Relaxed structures from a DFT study of RuCl adsorbed on Ru/Si-terminated CsCl-type RuSi(110)

They can include metastable forms and reference structures, such as a clean host or a free molecule. Learned potentials proposed many of the starting structures, and made any amorphous part.

A slab (ClRu33Si32), relaxed in rev-vdW-DF2 with the first 32 atoms held:
66
Lattice="10.1525 0 0 -3.3842 9.5719 0 0 0 22.5" pbc="T T F"
Ru 0.846 1.196 6
Si 3.384 1.196 6
Ru 5.922 1.196 6
Si 8.46 1.196 6
Si 0 3.59 6
Ru 2.538 3.59 6
Si 5.076 3.59 6
Ru 7.614 3.59 6
Ru -0.846 5.982 6
Si 1.692 5.982 6
Ru 4.23 5.982 6
Si 6.768 5.982 6
Si -1.692 8.375 6
Ru 0.846 8.375 6
Si 3.384 8.375 6
Ru 5.922 8.375 6
Si 0 0 8.072
Ru 2.538 0 8.072
Si 5.076 0 8.072
Ru 7.614 0 8.072
Ru -0.846 2.393 8.072
Si 1.692 2.393 8.072
Ru 4.23 2.393 8.072
Si 6.768 2.393 8.072
Si -1.692 4.786 8.072
Ru 0.846 4.786 8.072
Si 3.384 4.786 8.072
Ru 5.922 4.786 8.072
Ru -2.538 7.179 8.072
Si 0 7.179 8.072
Ru 2.538 7.179 8.072
Si 5.076 7.179 8.072
Ru 0.848 1.196 10.076
Ru 5.92 1.198 10.079
Ru 2.541 3.587 10.082
Ru 7.619 3.59 10.095
Ru -0.852 5.987 10.12
Ru 4.232 5.981 10.076
Ru 0.847 8.371 10.095
Ru 5.918 8.379 10.079
Si 3.388 1.2 10.169
Si 8.456 1.193 10.166
Si 0.011 3.591 10.208
Si 5.074 3.585 10.169
Si 1.694 5.971 10.208
Si 6.766 5.993 10.209
Si -1.703 8.374 10.209
Si 3.386 8.381 10.166
Ru 7.598 0.011 12.116
Ru 2.548 0.056 12.116
Ru 9.308 2.322 12.118
Ru 4.237 2.388 12.119
Ru 5.873 4.758 12.116
Ru 2.606 7.201 12.118
Si 1.687 2.446 12.25
Ru 0.872 4.768 12.162
Si 3.333 4.773 12.25
Ru 7.568 7.212 12.175
Si 5.106 0.043 12.322
Si 6.737 2.351 12.321
Si 8.301 4.516 12.296
Si 5.126 7.195 12.25
Si 0.202 7.42 12.296
Si 6.769 9.52 12.25
Ru -0.908 6.027 13.704
Cl -0.969 6.068 15.918

A slab (ClRu33Si32, net moment 0.9 μB), relaxed in rev-vdW-DF2 with the first 32 atoms held:
66
Lattice="10.1525 0 0 -3.3842 9.5719 0 0 0 22.5" pbc="T T F"
Ru 0.846 1.196 6
Si 3.384 1.196 6
Ru 5.922 1.196 6
Si 8.46 1.196 6
Si 0 3.59 6
Ru 2.538 3.59 6
Si 5.076 3.59 6
Ru 7.614 3.59 6
Ru -0.846 5.982 6
Si 1.692 5.982 6
Ru 4.23 5.982 6
Si 6.768 5.982 6
Si -1.692 8.375 6
Ru 0.846 8.375 6
Si 3.384 8.375 6
Ru 5.922 8.375 6
Si 0 0 8.072
Ru 2.538 0 8.072
Si 5.076 0 8.072
Ru 7.614 0 8.072
Ru -0.846 2.393 8.072
Si 1.692 2.393 8.072
Ru 4.23 2.393 8.072
Si 6.768 2.393 8.072
Si -1.692 4.786 8.072
Ru 0.846 4.786 8.072
Si 3.384 4.786 8.072
Ru 5.922 4.786 8.072
Ru -2.538 7.179 8.072
Si 0 7.179 8.072
Ru 2.538 7.179 8.072
Si 5.076 7.179 8.072
Ru 0.842 1.195 10.08
Ru 5.922 1.196 10.069
Ru 2.551 3.58 10.067
Ru 7.626 3.596 10.094
Ru -0.881 6.007 10.139
Ru 4.231 5.987 10.08
Ru 0.843 8.361 10.094
Ru 5.934 8.367 10.095
Si 3.394 1.198 10.165
Si 8.454 1.2 10.17
Si 0.013 3.586 10.203
Si 5.078 3.58 10.164
Si 1.699 5.971 10.203
Si 6.763 5.992 10.229
Si -1.703 8.377 10.229
Si 3.379 8.381 10.17
Ru 7.593 0.016 12.108
Ru 2.562 0.063 12.114
Ru 9.305 2.348 12.126
Ru 4.243 2.385 12.115
Ru 5.87 4.743 12.114
Ru 2.58 7.196 12.126
Si 10.146 0.012 12.215
Ru 0.883 4.761 12.161
Si 5.063 7.182 12.215
Si 5.101 0.034 12.325
Si 1.704 2.443 12.263
Si 6.745 2.359 12.325
Si 8.33 4.594 12.264
Si 3.34 4.758 12.262
Ru 7.503 7.258 12.254
Si 0.136 7.362 12.265
Ru -0.814 5.956 13.76
Cl 7.555 7.225 14.742
